Relaxed structures: P63/mmc MoTe2(0001) on C2/m Sc2Si2O7(010)

8 cells of MoTe2(0001) on 3 of Sc2Si2O7(010), with [11-20] along [101]; the film is strained by +4.3% and −1.8% in the plane and −0.8% along its normal. The learned potential PET-MAD placed the film on the substrate, for up to three pairs of terminations. DFT then relaxed up to 6 Å on each side of the interface, with the rest of the substrate held and the rest of the film rigid, and the same atoms of each slab alone.

The strained slab of P63/mmc MoTe2(0001) alone (32 Mo and 64 Te atoms), relaxed in r2SCAN+rVV10:
96
Lattice="3.2479 6.3531 0 -10.7951 6.3531 0 0 0 38.4" pbc="T T F"
Te -4.857 3.257 6.919
Te -1.346 3.257 6.919
Te -10.255 6.434 6.919
Te -6.744 6.434 6.919
Te -3.233 6.434 6.919
Te 0.278 6.434 6.919
Te -8.63 9.61 6.919
Te -5.12 9.61 6.919
Mo -3.077 2.181 8.697
Mo 0.433 2.181 8.697
Mo -8.475 5.357 8.697
Mo -4.964 5.357 8.697
Mo -1.453 5.357 8.697
Mo 2.057 5.357 8.697
Mo -6.851 8.534 8.697
Mo -3.34 8.534 8.697
Te -4.859 3.257 10.475
Te -1.348 3.257 10.475
Te -10.256 6.433 10.475
Te -6.746 6.433 10.475
Te -3.235 6.433 10.475
Te 0.276 6.433 10.475
Te -8.632 9.61 10.475
Te -5.122 9.61 10.475
Te -3.075 2.164 13.883
Te 0.436 2.164 13.883
Te -8.472 5.34 13.883
Te -4.962 5.34 13.883
Te -1.451 5.34 13.883
Te 2.06 5.34 13.883
Te -6.848 8.517 13.883
Te -3.338 8.517 13.883
Mo -4.857 3.241 15.665
Mo -1.346 3.241 15.665
Mo -10.255 6.417 15.665
Mo -6.744 6.417 15.665
Mo -3.233 6.417 15.665
Mo 0.278 6.417 15.665
Mo -8.631 9.594 15.665
Mo -5.12 9.594 15.665
Te -3.075 2.163 17.447
Te 0.435 2.163 17.447
Te -8.473 5.34 17.447
Te -4.962 5.34 17.447
Te -1.451 5.34 17.447
Te 2.059 5.34 17.447
Te -6.849 8.517 17.447
Te -3.338 8.517 17.447
Te -4.854 3.245 20.95
Te -1.343 3.245 20.95
Te -10.251 6.422 20.95
Te -6.74 6.422 20.95
Te -3.23 6.422 20.95
Te 0.281 6.422 20.95
Te -8.627 9.599 20.95
Te -5.116 9.599 20.95
Mo -3.072 2.17 22.732
Mo 0.439 2.17 22.732
Mo -8.469 5.346 22.732
Mo -4.958 5.346 22.732
Mo -1.448 5.346 22.732
Mo 2.063 5.346 22.732
Mo -6.845 8.523 22.732
Mo -3.334 8.523 22.732
Te -4.854 3.246 24.515
Te -1.343 3.246 24.515
Te -10.251 6.422 24.515
Te -6.74 6.422 24.515
Te -3.23 6.422 24.515
Te 0.281 6.422 24.515
Te -8.627 9.599 24.515
Te -5.117 9.599 24.515
Te -3.066 2.15 27.926
Te 0.444 2.15 27.926
Te -8.464 5.327 27.926
Te -4.953 5.327 27.926
Te -1.442 5.327 27.926
Te 2.068 5.327 27.926
Te -6.84 8.503 27.926
Te -3.329 8.503 27.926
Mo -4.849 3.228 29.705
Mo -1.338 3.228 29.705
Mo -10.247 6.405 29.705
Mo -6.736 6.405 29.705
Mo -3.225 6.405 29.705
Mo 0.286 6.405 29.705
Mo -8.623 9.582 29.705
Mo -5.112 9.582 29.705
Te -3.066 2.149 31.481
Te 0.445 2.149 31.481
Te -8.463 5.326 31.481
Te -4.953 5.326 31.481
Te -1.442 5.326 31.481
Te 2.069 5.326 31.481
Te -6.84 8.502 31.481
Te -3.329 8.502 31.481
